Relaxed crystal structures

NaTaO3 (R-3c), relaxed in r2SCAN:
{"group": "R-3c", "cell": {"a": 5.49, "c": 13.58}, "sites": [["Na", "6a", 0, 0, 0.25], ["Ta", "6b", 0, 0, 0], ["O", "18e", 0.5649, 0, 0.25]]}
